Relaxed structures: Cmcm SrSn(111) on R-3 BaSnF6(11-20)

3 cells of SrSn(111) on 4 of BaSnF6(11-20), with [3-1-2] along [1-10-4]; the film is strained by +1.7% and −4.5% in the plane and +0.5% along its normal. The learned potential PET-MAD placed the film on the substrate, for up to three pairs of terminations. DFT then relaxed up to 6 Å on each side of the interface, with the rest of the substrate held and the rest of the film rigid, and the same atoms of each slab alone.

The interface (20 Ba, 120 F, 44 Sn and 24 Sr atoms), relaxed in r2SCAN+rVV10:
208
Lattice="8.5382 6.3382 0 -10.9806 6.3382 0 0 0 44.8" pbc="T T F"
F 0.851 2.129 7.144
F -5.25 8.467 7.144
F -0.37 8.467 7.144
F 4.509 8.467 7.144
F -6.449 3.863 7.452
F -1.569 3.863 7.452
F 3.311 3.863 7.452
F -2.79 10.201 7.452
F -3.837 4.99 8.131
F 1.042 4.99 8.131
F 5.922 4.99 8.131
F -0.179 11.329 8.131
Sn -3.077 3.184 8.494
Sn 1.802 3.184 8.494
Sn -4.298 9.522 8.494
Sn 0.581 9.522 8.494
Ba -6.084 6.325 8.716
Ba -1.204 6.325 8.716
Ba 3.676 6.325 8.716
Ba -2.425 12.664 8.716
F -2.262 1.412 8.932
F -8.363 7.75 8.932
F -3.484 7.75 8.932
F 1.396 7.75 8.932
F -4.569 2.666 9.703
F 0.311 2.666 9.703
F -5.79 9.004 9.703
F -0.91 9.004 9.703
F -2.153 4.037 10.054
F 2.727 4.037 10.054
F -3.374 10.375 10.054
F 1.505 10.375 10.054
F -9.478 5.479 10.814
F -4.598 5.479 10.814
F 0.281 5.479 10.814
F 5.161 5.479 10.814
F -0.87 0.502 11.235
F -6.971 6.84 11.235
F -2.091 6.84 11.235
F 2.789 6.84 11.235
F 1.764 1.794 11.885
F -4.337 8.132 11.885
F 0.543 8.132 11.885
F 5.422 8.132 11.885
Ba -0.621 3.169 12.25
Ba 4.259 3.169 12.25
Sn -8.54 6.334 12.331
Sn -3.66 6.334 12.331
Sn 1.22 6.334 12.331
Sn 6.1 6.334 12.331
Ba -1.842 9.507 12.25
Ba 3.038 9.507 12.25
F -2.982 4.525 12.731
F 1.898 4.525 12.731
F -4.203 10.863 12.731
F 0.676 10.863 12.731
F -5.235 5.825 13.402
F -0.356 5.825 13.402
F 4.524 5.825 13.402
F -1.577 12.163 13.402
F -1.488 0.873 13.818
F -7.589 7.211 13.818
F -2.71 7.211 13.818
F 2.17 7.211 13.818
F 0.878 2.297 14.474
F -5.223 8.635 14.474
F -0.343 8.635 14.474
F 4.536 8.635 14.474
F -6.356 3.682 14.889
F -1.476 3.682 14.889
F 3.403 3.682 14.889
F -2.698 10.02 14.889
F -8.609 4.983 15.56
F -3.729 4.983 15.56
F 1.15 4.983 15.56
F 6.03 4.983 15.56
Ba 0 0 15.976
Sn -3.05 3.169 15.976
Sn 1.829 3.169 15.976
Ba -6.101 6.338 15.976
Ba -1.221 6.338 15.976
Ba 3.658 6.338 15.976
Sn -4.272 9.507 15.976
Sn 0.608 9.507 15.976
F -8.472 7.694 16.391
F -3.593 7.694 16.391
F 1.287 7.694 16.391
F 6.167 7.694 16.391
F 0.255 2.656 17.062
F -5.846 8.994 17.062
F -0.966 8.994 17.062
F 3.914 8.994 17.062
F -6.979 4.042 17.477
F -2.099 4.042 17.477
F 2.781 4.042 17.477
F -3.32 10.38 17.477
F -4.612 5.466 18.134
F 0.267 5.466 18.134
F 5.147 5.466 18.134
F -0.954 11.804 18.134
F -0.866 0.513 18.549
F -6.967 6.851 18.549
F -2.087 6.851 18.549
F 2.793 6.851 18.549
F -3.119 1.814 19.22
F 1.761 1.814 19.22
F -4.34 8.152 19.22
F 0.54 8.152 19.22
Sn -8.547 6.342 19.63
Sn -3.661 6.344 19.602
Sn 1.232 6.343 19.607
Sn 6.097 6.337 19.628
Ba -5.459 3.162 19.701
Ba -0.632 3.17 19.702
Ba 4.267 3.17 19.658
Ba -1.837 9.529 19.654
F -2.994 4.547 20.045
F -7.856 4.542 20.055
F 1.903 4.546 20.093
F -4.211 10.87 20.066
F -5.233 5.809 20.678
F 4.523 5.844 20.716
F -0.355 5.851 20.651
F -1.562 12.149 20.731
F -7.597 7.19 21.146
F 2.153 7.217 21.126
F -2.748 7.258 21.089
F 6.992 7.179 21.177
F -5.231 8.576 21.826
F 0.948 2.147 21.861
F -0.416 8.691 21.879
F -1.375 3.759 22.128
F 2.075 10.036 22.21
F -3.944 2.306 22.334
F 3.434 3.63 22.346
F -2.77 10.064 22.346
F 5.866 4.846 22.97
F 1.26 4.943 23.035
F -3.725 5.016 23.028
Ba -1.233 6.272 23.05
F -0.206 11.291 23.105
Ba -5.98 6.228 23.153
Sn 1.839 3.074 23.348
Ba 3.65 6.425 23.33
Ba 8.364 6.308 23.367
Sn -4.337 9.425 23.381
Sn 0.571 9.507 23.387
F -3.503 7.677 23.683
F 1.334 7.726 23.707
Sn -2.788 3.258 23.776
F -8.37 7.639 23.914
F 0.194 2.716 24.386
F 6.007 7.102 24.375
F -5.898 8.764 24.447
F -0.87 8.837 24.59
F -6.897 4.092 24.793
F -3.533 10.337 24.956
F 2.567 3.655 25.12
F -4.49 2.613 25.217
F -0.513 5.701 25.381
Sr -7.326 7.963 26.478
Sr 5.702 7.67 26.715
Sr 0.558 4.054 26.773
Sr -0.793 7.607 26.77
Sn 0.448 0.574 26.932
Sn -4.177 6.837 26.872
Sr -5.77 3.841 27.016
Sn 2.402 6.858 27.081
Sr -3.722 10.304 27.446
Sn -0.454 11.061 27.838
Sn -2.652 4.669 27.938
Sn 4.009 4.744 27.875
Sn -0.891 5.926 29.866
Sn -7.394 5.957 29.881
Sn 5.606 5.966 29.963
Sr 0.335 0.408 30.214
Sr -4.161 6.721 30.228
Sr 2.353 6.717 30.293
Sr 3.766 2.996 30.803
Sr -0.69 9.345 30.829
Sr -2.744 2.982 30.866
Sn -5.952 3.748 31.047
Sn 0.549 3.732 31.058
Sn -3.916 10.072 31.073
Sn -4.486 5.056 33.217
Sn 2.02 5.056 33.217
Sn -2.454 11.394 33.217
Sr -7.709 5.775 33.428
Sr -1.203 5.775 33.428
Sr 5.303 5.775 33.428
Sr 0.199 2.075 34.129
Sr -4.276 8.413 34.129
Sr 2.231 8.413 34.129
Sn -3.026 2.831 34.354
Sn 3.48 2.831 34.354
Sn -0.995 9.169 34.354
Sn -1.525 4.089 36.55
Sn 4.981 4.089 36.55
Sn 0.506 10.427 36.55
Sr -4.77 4.874 36.713
Sr 1.736 4.874 36.713
Sr -2.738 11.212 36.713
Sr -7.773 7.534 37.397
Sr -1.266 7.534 37.397
Sr 5.24 7.534 37.397
Sn 0.002 1.882 37.553
Sn -4.472 8.221 37.553
Sn 2.034 8.221 37.553

The strained slab of Cmcm SrSn(111) alone (24 Sn and 24 Sr atoms), relaxed in r2SCAN+rVV10:
48
Lattice="8.5382 6.3382 0 -10.9806 6.3382 0 0 0 24" pbc="T T F"
Sn -10.121 6.936 6.629
Sn -3.615 6.936 6.629
Sn 2.892 6.936 6.629
Sr -6.808 7.627 6.717
Sr -0.302 7.627 6.717
Sr 6.205 7.627 6.717
Sr -5.329 3.95 7.406
Sr 1.178 3.95 7.406
Sr -3.297 10.288 7.406
Sn -2.073 4.716 7.625
Sn 4.433 4.716 7.625
Sn -0.041 11.054 7.625
Sn -7.09 5.968 9.809
Sn -0.584 5.968 9.809
Sn 5.923 5.968 9.809
Sr -10.311 6.722 10.016
Sr -3.805 6.722 10.016
Sr 2.701 6.722 10.016
Sr -2.386 3.032 10.69
Sr -6.86 9.37 10.69
Sr -0.354 9.37 10.69
Sn -5.612 3.741 10.927
Sn 0.894 3.741 10.927
Sn -3.58 10.079 10.927
Sn -4.144 5.074 13.06
Sn 2.362 5.074 13.06
Sn -2.112 11.412 13.06
Sr -7.367 5.793 13.272
Sr -0.861 5.793 13.272
Sr 5.645 5.793 13.272
Sr 0.541 2.092 13.973
Sr -3.934 8.43 13.973
Sr 2.573 8.43 13.973
Sn -2.684 2.849 14.197
Sn 3.822 2.849 14.197
Sn -0.653 9.187 14.197
Sn -1.183 4.107 16.394
Sn 5.323 4.107 16.394
Sn 0.848 10.445 16.394
Sr -4.428 4.892 16.556
Sr 2.078 4.892 16.556
Sr -2.396 11.23 16.556
Sr -7.431 7.552 17.24
Sr -0.925 7.552 17.24
Sr 5.582 7.552 17.24
Sn 0.344 1.9 17.397
Sn -4.13 8.238 17.397
Sn 2.376 8.238 17.397
